Relaxed structures: P21/c Pb2O3(100) on Pm-3m SrTiO3(110)

1 cell of Pb2O3(100) on 2 of SrTiO3(110), with [010] along [1-10]; the film is strained by −0.2% and −2.5% in the plane and +1.6% along its normal. The learned potential PET-MAD placed the film on the substrate, for up to three pairs of terminations. DFT then relaxed up to 6 Å on each side of the interface, with the rest of the substrate held and the rest of the film rigid, and the same atoms of each slab alone.

The interface (90 O, 32 Pb, 14 Sr and 14 Ti atoms), relaxed in r2SCAN+rVV10:
150
Lattice="0 5.5182 0 -7.804 0 0 0 0 60.48" pbc="T T F"
O -5.85 4.438 6.772
O -1.948 4.438 6.772
O -7.802 2.602 7.678
O -3.9 2.602 7.678
Ti -5.852 3.034 7.801
Ti -1.95 3.034 7.801
Sr -7.802 0.075 7.854
Sr -3.901 0.075 7.854
O -5.852 1.203 9.091
O -1.95 1.203 9.091
O -5.854 3.964 9.351
O -1.952 3.964 9.351
Ti -5.851 0.065 10.578
Ti -1.949 0.065 10.578
Sr -7.803 2.793 10.624
Sr -3.901 2.793 10.624
O -3.902 5.502 10.586
O 0 5.502 10.586
O -5.853 1.38 11.971
O -1.951 1.38 11.971
O -5.853 4.139 11.971
O -1.951 4.139 11.971
Sr -3.902 0 13.35
Sr 0 0 13.35
Ti -5.853 2.759 13.35
O -3.902 2.759 13.35
Ti -1.951 2.759 13.35
O 0 2.759 13.35
O -5.853 1.38 14.73
O -1.951 1.38 14.73
O -5.853 4.139 14.73
O -1.951 4.139 14.73
Ti -5.853 0 16.109
O -3.902 0 16.109
Ti -1.951 0 16.109
O 0 0 16.109
Sr -3.902 2.759 16.109
Sr 0 2.759 16.109
O -5.853 1.38 17.489
O -1.951 1.38 17.489
O -5.853 4.139 17.489
O -1.951 4.139 17.489
Sr -3.902 0 18.869
Sr 0 0 18.869
Ti -5.853 2.759 18.869
O -3.902 2.759 18.869
Ti -1.951 2.759 18.869
O 0 2.759 18.869
O -5.859 4.177 20.165
O -1.94 4.188 20.15
O -5.849 1.425 20.354
O -1.946 1.432 20.358
Sr -7.801 2.776 21.493
Sr -3.909 2.775 21.501
O -7.793 5.499 21.622
O -3.895 5.479 21.582
Ti -5.888 0.019 21.68
Ti -1.996 0.017 21.678
O -5.848 3.819 22.733
O -1.935 3.807 22.697
O -5.834 0.975 23.304
O -1.982 0.958 23.311
Ti -5.834 2.818 24.201
Ti -1.94 2.82 24.175
O -7.801 2.508 24.322
O -3.904 2.54 24.342
Sr -0.03 5.511 24.713
Sr -3.948 0.032 24.824
O -1.966 4.072 25.424
O -5.88 4.083 25.473
O -4.372 1.055 27.14
Pb -7.424 3.239 27.277
Pb -3.601 3.195 27.307
O -0.272 5.392 27.257
O -1.76 2.37 28.522
O -5.625 4.014 28.553
Pb -4.813 0.434 29.109
Pb -0.889 0.472 29.143
O -2.841 4.926 29.33
O -6.728 1.496 29.389
O -4.129 2.19 30.28
O -0.237 4.21 30.309
Pb -6.059 3.231 30.537
Pb -2.168 3.182 30.514
O -1.357 1.273 31.161
O -5.266 5.144 31.159
O -6.433 2.531 32.468
O -2.57 3.854 32.464
Pb -7.097 0.363 32.598
Pb -3.201 0.513 32.59
Pb -4.786 3.109 34.173
Pb -0.889 3.261 34.165
O -1.548 1.092 34.293
O -5.414 5.291 34.295
O -6.624 2.318 35.57
O -2.673 4.059 35.574
Pb -1.858 0.415 36.274
Pb -5.764 0.453 36.27
O -3.809 1.452 36.43
O -7.711 4.935 36.44
O -1.225 2.173 37.402
O -5.124 4.205 37.394
Pb -7.072 3.168 37.562
Pb -3.173 3.211 37.557
O -6.213 1.302 38.263
O -2.356 5.084 38.26
O -3.481 2.531 39.538
O -7.421 3.854 39.534
Pb -4.145 0.363 39.667
Pb -0.249 0.513 39.659
Pb -1.834 3.109 41.243
Pb -5.741 3.261 41.234
O -6.399 1.092 41.362
O -2.462 5.291 41.365
O -3.672 2.318 42.64
O -7.525 4.059 42.643
Pb -6.71 0.415 43.343
Pb -2.812 0.453 43.34
O -0.857 1.452 43.5
O -4.759 4.935 43.51
O -6.076 2.173 44.472
O -2.172 4.205 44.463
Pb -4.12 3.168 44.631
Pb -0.221 3.211 44.627
O -3.261 1.302 45.333
O -7.208 5.084 45.329
O -0.529 2.531 46.607
O -4.469 3.854 46.603
Pb -1.193 0.363 46.737
Pb -5.101 0.513 46.729
Pb -6.686 3.109 48.312
Pb -2.789 3.261 48.303
O -3.447 1.092 48.431
O -7.314 5.291 48.434
O -0.71 2.377 49.783
O -4.594 3.985 49.789
Pb -3.842 0.397 50.386
Pb -7.742 0.453 50.387
O -5.774 1.458 50.493
O -1.87 4.915 50.474
O -3.115 2.058 51.616
O -7.018 4.305 51.609
Pb -5.077 3.163 51.775
Pb -1.179 3.208 51.767
O -0.459 1.229 52.433
O -4.359 5.141 52.432
O -5.543 2.321 53.569
O -1.64 4.059 53.556
Pb -6.468 0.35 53.676
Pb -2.563 0.511 53.676

The strained slab of P21/c Pb2O3(100) alone (48 O and 32 Pb atoms), relaxed in r2SCAN+rVV10:
80
Lattice="0 5.5182 0 -7.804 0 0 0 0 40.32" pbc="T T F"
Pb -7.31 3.07 6.967
Pb -3.409 3.29 6.967
O -4.329 1.316 7.065
O -0.422 5.047 7.076
O -1.621 2.376 8.195
O -5.521 3.988 8.191
Pb -0.894 0.395 8.85
Pb -4.799 0.451 8.841
O -6.764 1.559 8.985
O -2.861 4.813 8.992
O -4.106 2.162 10.114
O -0.205 4.2 10.132
Pb -2.133 3.147 10.232
Pb -6.031 3.218 10.231
O -1.371 1.213 10.83
O -5.289 5.158 10.823
O -6.426 2.515 12.179
O -2.562 3.838 12.175
Pb -7.089 0.347 12.309
Pb -3.194 0.498 12.301
Pb -4.778 3.093 13.884
Pb -0.882 3.246 13.876
O -1.54 1.076 14.003
O -5.407 5.275 14.006
O -6.616 2.302 15.281
O -2.666 4.044 15.284
Pb -5.756 0.437 15.981
Pb -1.85 0.399 15.984
O -3.801 1.436 16.141
O -7.704 4.92 16.151
O -1.217 2.157 17.113
O -5.117 4.19 17.105
Pb -7.064 3.153 17.272
Pb -3.165 3.195 17.268
O -6.205 1.287 17.974
O -2.348 5.068 17.971
O -3.474 2.515 19.249
O -7.414 3.838 19.245
Pb -4.137 0.347 19.378
Pb -0.242 0.498 19.37
Pb -5.733 3.246 20.945
Pb -1.826 3.093 20.954
O -6.392 1.076 21.073
O -2.454 5.275 21.075
O -3.664 2.302 22.351
O -7.518 4.044 22.354
Pb -6.702 0.399 23.054
Pb -2.804 0.437 23.051
O -0.849 1.436 23.211
O -4.752 4.92 23.22
O -6.069 2.157 24.183
O -2.165 4.19 24.174
Pb -4.112 3.153 24.342
Pb -0.213 3.195 24.337
O -3.253 1.287 25.043
O -7.2 5.068 25.04
O -0.522 2.515 26.318
O -4.462 3.838 26.314
Pb -1.185 0.347 26.447
Pb -5.094 0.498 26.44
Pb -6.678 3.093 28.023
Pb -2.781 3.246 28.014
O -3.44 1.076 28.142
O -7.306 5.275 28.145
O -0.702 2.361 29.493
O -4.587 3.969 29.5
Pb -7.734 0.438 30.098
Pb -3.835 0.382 30.097
O -5.767 1.442 30.204
O -1.863 4.899 30.185
O -3.107 2.042 31.327
O -7.011 4.289 31.32
Pb -5.07 3.147 31.486
Pb -1.171 3.192 31.478
O -0.452 1.213 32.144
O -4.352 5.125 32.142
O -5.535 2.305 33.28
O -1.633 4.043 33.267
Pb -6.461 0.335 33.387
Pb -2.555 0.495 33.387
